Relaxed structures: Ni(001) on Nb2O5(100) (B-type pentoxide structure)

The metal film is strained to fit the substrate, and the learned potential PET-MAD placed it. DFT then relaxed the substrate's upper half and the film's two nearest planes, with the rest of the film rigid.

The substrate's slab alone (24 Nb and 60 O atoms), relaxed in r2SCAN+rVV10:
84
Lattice="4.8681 0 0 0 16.6459 0 0 0 29.4495" pbc="T T F"
O 0.163 0.683 5.501
O 4.707 3.457 5.5
O 0.163 6.231 5.501
O 4.707 9.005 5.5
O 0.163 11.78 5.501
O 4.707 14.554 5.5
O 2.548 0.423 6.31
Nb 3.786 1.837 6.291
O 2.322 3.198 6.31
Nb 1.08 4.612 6.29
O 2.548 5.971 6.31
Nb 3.786 7.386 6.291
O 2.322 8.746 6.31
Nb 1.08 10.16 6.29
O 2.548 11.52 6.31
Nb 3.786 12.934 6.291
O 2.322 14.295 6.31
Nb 1.08 15.709 6.29
O 4.365 1.952 8.089
O 0.503 4.726 8.088
O 4.365 7.501 8.089
O 0.503 10.275 8.088
O 4.365 13.049 8.089
O 0.503 15.823 8.088
O 2.157 1.088 9.42
O 2.711 3.862 9.42
O 2.157 6.636 9.42
O 2.711 9.411 9.42
O 2.157 12.185 9.42
O 2.711 14.96 9.42
Nb 3.686 2.398 9.815
Nb 1.182 5.172 9.814
Nb 3.686 7.947 9.815
Nb 1.182 10.72 9.814
Nb 3.686 13.495 9.815
Nb 1.182 16.269 9.814
O 4.518 0.518 10.628
O 0.35 3.292 10.628
O 4.518 6.066 10.628
O 0.35 8.841 10.628
O 4.518 11.615 10.628
O 0.35 14.389 10.628
O 2.784 2.234 11.718
O 2.084 5.008 11.718
O 2.784 7.783 11.718
O 2.084 10.557 11.718
O 2.784 13.331 11.718
O 2.084 16.106 11.718
Nb 3.617 0.353 12.532
Nb 1.252 3.127 12.534
Nb 3.617 5.901 12.532
Nb 1.252 8.676 12.534
Nb 3.617 11.45 12.532
Nb 1.252 14.225 12.534
O 0.278 1.663 12.927
O 4.591 4.437 12.927
O 0.278 7.211 12.927
O 4.591 9.985 12.927
O 0.278 12.76 12.927
O 4.591 15.534 12.927
O 2.936 0.798 14.257
O 1.931 3.573 14.26
O 2.936 6.347 14.257
O 1.931 9.122 14.26
O 2.936 11.896 14.257
O 1.931 14.671 14.26
O 4.745 2.329 16.036
O 0.104 5.1 16.039
O 4.745 7.878 16.036
O 0.104 10.649 16.039
O 4.745 13.427 16.036
O 0.104 16.197 16.039
Nb 3.516 0.912 16.055
Nb 1.353 3.685 16.059
Nb 3.516 6.461 16.055
Nb 1.353 9.234 16.059
Nb 3.516 12.01 16.055
Nb 1.353 14.782 16.059
O 2.263 2.067 16.845
O 2.586 4.843 16.85
O 2.263 7.615 16.845
O 2.586 10.392 16.85
O 2.263 13.164 16.845
O 2.586 15.941 16.85

The strained film alone (56 Ni atoms), relaxed in r2SCAN+rVV10:
56
Lattice="4.8681 0 0 0 16.6459 0 0 0 29.4495" pbc="T T F"
Ni 1.884 0.925 19.039
Ni 4.318 0.925 19.039
Ni 1.884 3.303 19.039
Ni 4.318 3.303 19.039
Ni 1.884 5.681 19.039
Ni 4.318 5.681 19.039
Ni 1.884 8.059 19.039
Ni 4.318 8.059 19.039
Ni 1.884 10.437 19.039
Ni 4.318 10.437 19.039
Ni 1.884 12.815 19.039
Ni 4.318 12.815 19.039
Ni 1.884 15.193 19.039
Ni 4.318 15.193 19.039
Ni 0.667 2.113 20.753
Ni 3.101 2.113 20.753
Ni 0.667 4.491 20.753
Ni 3.101 4.491 20.753
Ni 0.667 6.869 20.753
Ni 3.101 6.869 20.753
Ni 0.667 9.247 20.753
Ni 3.101 9.247 20.753
Ni 0.667 11.625 20.753
Ni 3.101 11.625 20.753
Ni 0.667 14.003 20.753
Ni 3.101 14.003 20.753
Ni 0.667 16.381 20.753
Ni 3.101 16.381 20.753
Ni 1.884 0.924 22.552
Ni 4.318 0.924 22.552
Ni 1.884 3.302 22.552
Ni 4.318 3.302 22.552
Ni 1.884 5.68 22.552
Ni 4.318 5.68 22.552
Ni 1.884 8.058 22.552
Ni 4.318 8.058 22.552
Ni 1.884 10.436 22.552
Ni 4.318 10.436 22.552
Ni 1.884 12.814 22.552
Ni 4.318 12.814 22.552
Ni 1.884 15.192 22.552
Ni 4.318 15.192 22.552
Ni 0.667 2.113 24.286
Ni 3.101 2.113 24.286
Ni 0.667 4.491 24.286
Ni 3.101 4.491 24.286
Ni 0.667 6.869 24.286
Ni 3.101 6.869 24.286
Ni 0.667 9.247 24.286
Ni 3.101 9.247 24.286
Ni 0.667 11.625 24.286
Ni 3.101 11.625 24.286
Ni 0.667 14.003 24.286
Ni 3.101 14.003 24.286
Ni 0.667 16.381 24.286
Ni 3.101 16.381 24.286
